Relaxed structures from a DFT study of these cases:
- bulk polar (Pca21) Hf0.5Zr0.5O2; ordered alloy, stress-free
- bulk tetragonal MoSi2; stress-free
- a shorted capacitor of polar (Pca21) Hf0.5Zr0.5O2 (001) between Si-ended MoSi2(001) electrodes; 8 cation planes thick, ordered alloy, tetragonal MoSi2 strained to fit the film, abrupt single-domain model

They can include metastable forms, forms that only their symmetry keeps from distorting, and reference structures, such as a clean host or a free molecule. Many lattices were held, and may come from another functional. Learned potentials proposed many of the starting structures, and made any amorphous part.

A periodic stack of film and electrode (16 Hf, 15 Mo, 63 O, 30 Si and 16 Zr atoms), relaxed in r2SCAN+rVV10 with its third lattice vector free:
140
Lattice="5.2469 5.0351 0 -5.2438 5.0351 0 0.9409 2.4697 32.7122" pbc="T T T"
Hf -0.144 4.901 0.057
O 3.389 5.944 0.631
O 0.767 6.632 0.6
O 0.754 1.584 0.729
O -1.786 6.03 0.79
O -3.839 4.008 0.999
O -1.183 3.54 1.212
O 1.385 3.993 1.253
O -1.219 8.658 1.252
Hf 0.158 7.6 2.428
Hf 0.199 2.59 2.516
Zr 2.808 4.924 2.532
Zr -2.452 4.96 2.468
O 1.94 6.671 3.12
O -0.661 5.928 3.204
O 4.556 5.943 3.206
O -3.306 6.642 3.211
O -1.382 3.586 3.733
O 1.201 8.996 3.654
O 1.239 3.965 3.771
O -1.373 8.581 3.759
Hf -0.163 4.919 5.029
Zr 2.467 7.606 4.991
Hf -0.15 9.95 5.005
Zr -2.775 7.618 5.052
O 0.689 1.589 5.716
O -1.914 5.895 5.697
O 3.314 5.882 5.659
O 0.699 6.627 5.702
O 1.401 8.991 6.235
O -1.213 3.538 6.271
O 1.387 3.958 6.289
O -1.2 8.592 6.283
Zr -2.441 4.93 7.542
Hf 0.19 7.62 7.535
Hf 0.18 2.595 7.552
Zr 2.803 4.934 7.554
O -0.666 5.915 8.22
O 4.578 5.912 8.221
O -3.291 6.665 8.195
O 1.962 6.668 8.195
O -1.365 3.559 8.804
O 1.232 3.975 8.813
O -1.364 8.586 8.808
O 1.242 9.001 8.788
Hf -0.176 4.934 10.075
Zr -2.786 7.61 10.076
Zr 2.467 7.628 10.079
Hf -0.148 9.943 10.055
O 0.646 1.623 10.699
O -1.951 5.884 10.713
O 3.332 5.882 10.736
O 0.683 6.666 10.691
O -1.247 3.557 11.332
O 1.375 3.973 11.339
O -1.204 8.58 11.337
O 1.39 9.016 11.341
Hf 0.139 2.585 12.544
Zr 2.831 4.913 12.572
Hf 0.211 7.594 12.571
Zr -2.422 4.929 12.667
O -0.591 5.827 13.121
O -3.309 6.727 13.117
O 2.032 6.679 13.112
O 4.632 5.89 13.357
O -1.315 3.472 13.877
O 1.227 3.956 13.885
O -1.337 8.536 13.852
O 1.255 8.969 13.889
Zr -2.849 7.611 14.981
Zr 2.468 7.482 15.066
Hf -0.235 4.873 15.17
O -2.125 5.693 15.202
Hf -0.206 9.816 15.164
O 0.664 6.631 15.469
O 3.312 5.729 15.729
O -4.328 6.381 16.135
O -1.45 3.41 16.434
O 1.221 3.785 16.427
O -1.327 8.334 16.365
O 1.258 8.815 16.467
Zr -2.731 5.205 17.246
O -0.714 5.598 17.313
Hf 0.158 7.341 17.527
Hf -0.104 2.511 17.604
Zr 2.756 4.495 17.716
O 4.69 5.497 18.039
O 1.988 6.436 18.048
Si 0.938 3.584 19.735
Si -2.323 4.327 19.681
Si -1.422 7.676 19.658
Si -0.249 10.478 19.723
Si 2.052 6.609 19.756
Mo -3.335 6.509 20.899
Mo 4.075 7.536 20.942
Mo 0.81 8.516 20.921
Mo 2.931 4.553 20.973
Mo -0.194 5.562 20.985
Si 0.86 3.526 22.225
Si -2.281 4.53 22.188
Si -1.261 7.538 22.214
Si -0.184 10.556 22.25
Si 1.882 6.533 22.264
Si -0.2 5.526 23.52
Si -3.336 6.541 23.517
Si 4.002 7.55 23.534
Si 0.857 8.55 23.531
Si 2.954 4.526 23.553
Mo 0.859 3.515 24.823
Mo 1.899 6.546 24.821
Mo -1.246 7.544 24.827
Mo 2.95 9.562 24.813
Mo -0.182 10.563 24.821
Si 2.951 4.506 26.119
Si -0.208 5.523 26.126
Si -3.336 6.544 26.115
Si 4.008 7.562 26.105
Si 0.861 8.558 26.111
Si 1.892 6.485 27.379
Si 2.96 9.568 27.447
Si -0.226 10.569 27.393
Si 0.872 3.539 27.452
Si -1.23 7.543 27.467
Mo 3.99 7.549 28.616
Mo 2.957 4.537 28.713
Mo -0.188 5.511 28.687
Mo -3.287 6.555 28.694
Mo 0.82 8.54 28.699
Si 1.948 6.6 29.838
Si -0.033 10.622 29.889
Si 0.743 3.418 30.02
Si 2.819 9.514 30.027
Si -1.324 7.533 30.156
O -1.927 8.903 30.978
O 2.076 6.383 31.488
O -0.758 6.617 31.489
O -0.214 10.931 31.524
Zr 3.457 10.081 32.642
Zr 3.429 5.058 32.664
Hf 5.988 7.47 32.683
